Relaxed surfaces of GeS3Sc4 (Pnnm)

Miller indices refer to the conventional cell with roughly a = 12.8 Å, b = 6.4 Å, c = 3.7 Å. A slab's termination, or an adsorbate's site, needn't be the most stable one. Unless it was free, the lattice is the bulk crystal's, which may come from another functional.

A (011) slab with N added as an adsorbate (6 Ge, 1 N, 18 S and 24 Sc atoms), relaxed in RPBE with the first 32 atoms held:
49
Lattice="7.5119 0 0 0 12.7437 0 0 0 25.727" pbc="T T F"
S 0.01 9.522 6.453
S 3.766 9.594 6.453
Sc 1.901 7.992 7.507
Sc 5.631 7.998 7.482
Sc 1.875 11.118 7.482
Sc 5.657 11.123 7.507
Ge 0.022 0.169 8.076
Ge 3.778 6.203 8.076
S 7.51 6.397 8.337
S 3.754 12.719 8.337
Sc 1.895 1.365 9.549
Sc 5.633 1.43 9.471
Sc 1.877 4.942 9.471
Sc 5.651 5.007 9.549
S 1.886 9.555 9.59
S 5.642 9.56 9.59
S 0.004 3.205 10.373
S 3.76 3.167 10.373
Sc 3.807 7.859 10.554
Sc 7.47 7.886 10.628
Sc 3.714 11.229 10.628
Sc 0.051 11.256 10.554
S 1.885 0 11.614
Ge 5.641 0 11.614
Ge 1.885 6.372 11.614
S 5.641 6.372 11.614
Sc 0.055 1.514 12.599
Sc 3.811 4.857 12.599
Sc 3.718 1.487 12.673
Sc 7.474 4.885 12.673
S 3.765 9.539 12.854
S 0.009 9.577 12.854
Sc 1.782 11.353 13.644
S 1.903 3.177 13.668
S 5.623 3.176 13.675
Sc 5.617 7.749 13.671
Sc 5.745 11.295 13.731
Sc 1.91 7.81 13.752
S 0.015 0.057 14.933
S 3.773 6.372 14.854
Ge 7.504 6.57 15.129
Ge 3.747 12.37 15.06
Sc 1.837 4.761 15.737
Sc 5.681 4.757 15.764
Sc 2.072 1.534 16.006
Sc 5.433 1.529 15.994
N 3.751 0.678 16.673
S 0.003 3.19 16.821
S 3.752 3.559 16.901

A (011) slab with N added as an adsorbate (6 Ge, 1 N, 18 S and 24 Sc atoms), relaxed in RPBE with the first 32 atoms held:
49
Lattice="7.5119 0 0 0 12.7437 0 0 0 25.727" pbc="T T F"
S 0.01 9.522 6.453
S 3.766 9.594 6.453
Sc 1.901 7.992 7.507
Sc 5.631 7.998 7.482
Sc 1.875 11.118 7.482
Sc 5.657 11.123 7.507
Ge 0.022 0.169 8.076
Ge 3.778 6.203 8.076
S 7.51 6.397 8.337
S 3.754 12.719 8.337
Sc 1.895 1.365 9.549
Sc 5.633 1.43 9.471
Sc 1.877 4.942 9.471
Sc 5.651 5.007 9.549
S 1.886 9.555 9.59
S 5.642 9.56 9.59
S 0.004 3.205 10.373
S 3.76 3.167 10.373
Sc 3.807 7.859 10.554
Sc 7.47 7.886 10.628
Sc 3.714 11.229 10.628
Sc 0.051 11.256 10.554
S 1.885 0 11.614
Ge 5.641 0 11.614
Ge 1.885 6.372 11.614
S 5.641 6.372 11.614
Sc 0.055 1.514 12.599
Sc 3.811 4.857 12.599
Sc 3.718 1.487 12.673
Sc 7.474 4.885 12.673
S 3.765 9.539 12.854
S 0.009 9.577 12.854
S 1.887 3.199 13.647
S 5.638 3.194 13.657
Sc 1.861 11.378 13.689
Sc 1.903 7.802 13.767
Sc 5.669 11.11 14.142
Sc 5.613 8.118 14.274
S 0.044 0.112 14.893
S 3.756 6.283 14.905
Ge 0.054 6.436 15.128
Ge 3.691 12.679 15.125
N 5.64 9.644 15.35
Sc 1.89 1.649 15.801
Sc 5.602 1.637 15.757
Sc 1.882 4.736 15.786
Sc 5.679 4.732 15.793
S -0.001 3.153 16.837
S 3.768 3.224 16.836

A (011) slab (6 Ge, 18 S and 24 Sc atoms), relaxed in RPBE with the first 32 atoms held:
48
Lattice="7.5119 0 0 0 12.7437 0 0 0 25.727" pbc="T T F"
S 0.01 9.522 6.453
S 3.766 9.594 6.453
Sc 1.901 7.992 7.507
Sc 5.631 7.998 7.482
Sc 1.875 11.118 7.482
Sc 5.657 11.123 7.507
Ge 0.022 0.169 8.076
Ge 3.778 6.203 8.076
S 7.51 6.397 8.337
S 3.754 12.719 8.337
Sc 1.895 1.365 9.549
Sc 5.633 1.43 9.471
Sc 1.877 4.942 9.471
Sc 5.651 5.007 9.549
S 1.886 9.555 9.59
S 5.642 9.56 9.59
S 0.004 3.205 10.373
S 3.76 3.167 10.373
Sc 3.807 7.859 10.554
Sc 7.47 7.886 10.628
Sc 3.714 11.229 10.628
Sc 0.051 11.256 10.554
S 1.885 0 11.614
Ge 5.641 0 11.614
Ge 1.885 6.372 11.614
S 5.641 6.372 11.614
Sc 0.055 1.514 12.599
Sc 3.811 4.857 12.599
Sc 3.718 1.487 12.673
Sc 7.474 4.885 12.673
S 3.765 9.539 12.854
S 0.009 9.577 12.854
S 1.883 3.185 13.637
S 5.638 3.179 13.637
Sc 5.629 7.733 13.681
Sc 1.871 11.375 13.677
Sc 1.892 7.799 13.757
Sc 5.652 11.311 13.752
S 0.016 0.022 14.891
S 3.771 6.345 14.892
Ge 3.749 12.574 15.141
Ge 7.504 6.538 15.153
Sc 1.896 1.621 15.746
Sc 5.622 1.615 15.722
Sc 5.652 4.744 15.748
Sc 1.868 4.75 15.723
S 0.004 3.148 16.771
S 3.76 3.214 16.779
